Relaxed structures: Fm-3m Pd(100) on I41/amd TiO2(101)

10 cells of Pd(100) on 4 of TiO2(101), with [011] along [1-1-1]; the film is strained by +3.2% and −1.1% in the plane and −1.6% along its normal. The learned potential PET-MAD placed the film on the substrate, for up to three pairs of terminations. DFT then relaxed up to 6 Å on each side of the interface, with the rest of the substrate held and the rest of the film rigid, and the same atoms of each slab alone.

The interface (O96Pd60Ti48), relaxed in r2SCAN+rVV10:
204
Lattice="1.8927 5.1208 0 -13.2486 5.1208 0 0 0 44.8" pbc="T T F"
O -0.004 0.949 6.834
O -9.468 6.07 6.834
O -5.682 6.07 6.834
O -1.897 6.07 6.834
O -5.68 3.062 7.466
O -1.895 3.062 7.466
O -11.358 8.183 7.466
O -7.573 8.183 7.466
Ti -3.789 2.561 7.688
Ti -0.004 2.561 7.688
Ti -9.467 7.681 7.688
Ti -5.682 7.681 7.688
O -11.359 4.516 8.238
O -7.574 4.516 8.238
O -3.788 4.516 8.238
O -0.003 4.516 8.238
Ti -9.472 4.893 8.256
Ti -5.687 4.893 8.256
Ti -1.901 4.893 8.256
Ti -11.365 10.013 8.256
O -3.787 1.625 9.197
O -0.002 1.625 9.197
O -9.465 6.746 9.197
O -5.68 6.746 9.197
O -9.465 4.502 10.295
O -5.679 4.502 10.295
O -1.894 4.502 10.295
O -11.357 9.622 10.295
Ti 0.004 1.137 11.092
Ti -9.459 6.258 11.092
Ti -5.674 6.258 11.092
Ti -1.889 6.258 11.092
O -1.893 1.54 11.218
O -11.356 6.661 11.218
O -7.571 6.661 11.218
O -3.785 6.661 11.218
O -7.571 3.019 11.773
O -3.785 3.019 11.773
O 0 3.019 11.773
O -9.463 8.139 11.773
Ti -5.678 3.386 11.919
Ti -1.893 3.386 11.919
Ti -11.356 8.506 11.919
Ti -7.571 8.506 11.919
O 0 0.108 12.653
O -9.463 5.229 12.653
O -5.678 5.229 12.653
O -1.893 5.229 12.653
O -5.678 3.053 13.824
O -1.893 3.053 13.824
O -11.356 8.174 13.824
O -7.571 8.174 13.824
Ti -9.463 4.897 14.557
Ti -5.678 4.897 14.557
Ti -1.893 4.897 14.557
Ti -11.356 10.018 14.557
O -11.356 5.264 14.703
O -7.571 5.264 14.703
O -3.785 5.264 14.703
O 0 5.264 14.703
O -3.785 1.62 15.291
O 0 1.62 15.291
O -9.463 6.74 15.291
O -5.678 6.74 15.291
Ti -1.893 1.986 15.437
Ti -11.356 7.107 15.437
Ti -7.571 7.107 15.437
Ti -3.785 7.107 15.437
O -9.463 3.83 16.17
O -5.678 3.83 16.17
O -1.893 3.83 16.17
O -11.356 8.951 16.17
O -1.893 1.654 17.341
O -11.356 6.775 17.341
O -7.571 6.775 17.341
O -3.785 6.775 17.341
Ti -5.678 3.498 18.075
Ti -1.893 3.498 18.075
Ti -11.356 8.618 18.075
Ti -7.571 8.618 18.075
O -7.571 3.865 18.221
O -3.785 3.865 18.221
O 0 3.865 18.221
O -9.463 8.985 18.221
O 0 0.221 18.808
O -9.463 5.341 18.808
O -5.678 5.341 18.808
O -1.893 5.341 18.808
Ti -11.356 5.708 18.954
Ti -7.571 5.708 18.954
Ti -3.785 5.708 18.954
Ti 0 5.708 18.954
O -5.678 2.431 19.687
O -1.893 2.431 19.687
O -11.356 7.552 19.687
O -7.571 7.552 19.687
O -11.356 5.376 20.858
O -7.571 5.376 20.858
O -3.785 5.376 20.858
O 0 5.376 20.858
Ti -1.893 2.099 21.592
Ti -11.356 7.219 21.592
Ti -7.571 7.219 21.592
Ti -3.785 7.219 21.592
O -3.784 2.462 21.72
O 0 2.466 21.72
O -9.466 7.594 21.738
O -5.684 7.588 21.729
O -9.467 3.941 22.338
O -5.683 3.941 22.293
O -1.892 3.932 22.334
O -11.355 9.064 22.314
Ti -7.575 4.326 22.447
Ti -3.792 4.311 22.426
Ti 0.006 4.317 22.435
Ti -9.465 9.444 22.476
O -1.887 1.005 23.193
O -11.366 6.148 23.218
O -7.583 6.141 23.199
O -3.79 6.138 23.183
O -3.848 3.934 24.321
O 0.046 3.914 24.353
O -7.546 3.961 24.356
O -9.493 9.081 24.402
Ti -3.788 5.808 25.107
Ti -0.025 5.775 25.128
O -1.901 6.219 25.14
Ti -11.374 5.785 25.154
Ti -7.584 5.813 25.152
O -5.667 6.208 25.231
O -0.024 1.051 25.272
O -9.487 6.186 25.29
Ti -3.788 2.948 25.893
Ti -7.573 2.956 25.92
Ti -0.034 2.959 25.94
O -7.57 7.673 25.9
O -5.672 2.495 26.023
O -1.914 2.475 25.99
Ti -9.468 8.069 26.04
O -11.389 7.644 26.07
O -3.656 4.674 26.607
O -7.497 4.729 26.689
O -0.191 4.694 26.67
O -11.434 4.718 26.758
Pd -2.252 1.491 28.431
Pd -4.857 2.493 28.421
Pd -12.886 5.483 28.429
Pd -6.664 6.054 28.449
Pd -11.887 8.001 28.369
Pd -7.546 3.415 28.481
Pd -1.267 4.011 28.456
Pd -10.133 4.52 28.471
Pd -4.033 5.113 28.544
Pd -9.249 7.095 28.464
Pd -0.416 2.179 30.365
Pd -3.049 3.246 30.352
Pd -5.758 4.251 30.415
Pd 0.515 4.75 30.366
Pd -8.431 5.26 30.406
Pd -2.137 5.823 30.383
Pd -11.068 6.287 30.386
Pd -4.836 6.819 30.398
Pd -7.455 7.82 30.409
Pd -10.114 8.852 30.381
Pd -2.237 1.44 32.279
Pd -4.89 2.466 32.28
Pd -7.555 3.472 32.304
Pd -1.287 3.994 32.273
Pd -10.203 4.498 32.3
Pd -3.934 5.021 32.277
Pd -12.852 5.518 32.293
Pd -6.613 6.032 32.303
Pd -9.269 7.066 32.294
Pd -11.905 8.081 32.294
Pd -0.451 2.198 34.187
Pd -3.1 3.222 34.187
Pd -5.75 4.246 34.187
Pd 0.496 4.758 34.187
Pd -8.4 5.271 34.187
Pd -2.154 5.783 34.187
Pd -11.049 6.295 34.187
Pd -4.804 6.807 34.187
Pd -7.453 7.831 34.187
Pd -10.103 8.855 34.187
Pd -2.248 1.429 36.084
Pd -4.898 2.453 36.084
Pd -7.548 3.478 36.084
Pd -1.302 3.99 36.084
Pd -10.197 4.502 36.084
Pd -3.952 5.014 36.084
Pd -12.847 5.526 36.084
Pd -6.601 6.038 36.084
Pd -9.251 7.062 36.084
Pd -11.901 8.086 36.084
Pd -0.449 2.197 37.97
Pd -3.099 3.221 37.97
Pd -5.748 4.245 37.97
Pd 0.497 4.757 37.97
Pd -8.398 5.269 37.97
Pd -2.152 5.781 37.97
Pd -11.048 6.293 37.97
Pd -4.802 6.805 37.97
Pd -7.452 7.83 37.97
Pd -10.102 8.854 37.97

The strained slab of Fm-3m Pd(100) alone (Pd60), relaxed in r2SCAN+rVV10:
60
Lattice="1.8927 5.1208 0 -13.2486 5.1208 0 0 0 23.04" pbc="T T F"
Pd -2.267 1.425 6.788
Pd -4.919 2.449 6.788
Pd -7.566 3.471 6.787
Pd -1.323 3.986 6.788
Pd -10.216 4.494 6.786
Pd -3.972 5.009 6.786
Pd -12.865 5.52 6.788
Pd -6.622 6.03 6.788
Pd -9.27 7.055 6.787
Pd -11.921 8.083 6.789
Pd -0.472 2.192 8.674
Pd -3.123 3.218 8.675
Pd -5.771 4.24 8.675
Pd 0.474 4.753 8.675
Pd -8.421 5.263 8.675
Pd -2.175 5.777 8.674
Pd -11.069 6.288 8.674
Pd -4.825 6.8 8.675
Pd -7.474 7.823 8.675
Pd -10.123 8.849 8.674
Pd -2.27 1.423 10.572
Pd -4.919 2.447 10.573
Pd -7.57 3.469 10.573
Pd -1.325 3.984 10.572
Pd -10.22 4.495 10.573
Pd -3.974 5.008 10.573
Pd -12.869 5.519 10.572
Pd -6.625 6.03 10.572
Pd -9.274 7.056 10.572
Pd -11.924 8.079 10.572
Pd -0.473 2.19 12.47
Pd -3.122 3.215 12.47
Pd -5.772 4.239 12.47
Pd 0.474 4.751 12.47
Pd -8.422 5.263 12.47
Pd -2.176 5.775 12.47
Pd -11.071 6.287 12.47
Pd -4.826 6.799 12.47
Pd -7.475 7.823 12.47
Pd -10.125 8.847 12.47
Pd -2.27 1.422 14.368
Pd -4.92 2.446 14.368
Pd -7.57 3.47 14.368
Pd -1.324 3.982 14.368
Pd -10.219 4.494 14.368
Pd -3.974 5.006 14.368
Pd -12.869 5.518 14.368
Pd -6.623 6.03 14.368
Pd -9.273 7.054 14.368
Pd -11.923 8.079 14.368
Pd -0.471 2.189 16.254
Pd -3.121 3.213 16.254
Pd -5.771 4.237 16.254
Pd 0.475 4.75 16.254
Pd -8.42 5.262 16.254
Pd -2.175 5.774 16.254
Pd -11.07 6.286 16.254
Pd -4.824 6.798 16.254
Pd -7.474 7.822 16.254
Pd -10.124 8.846 16.254
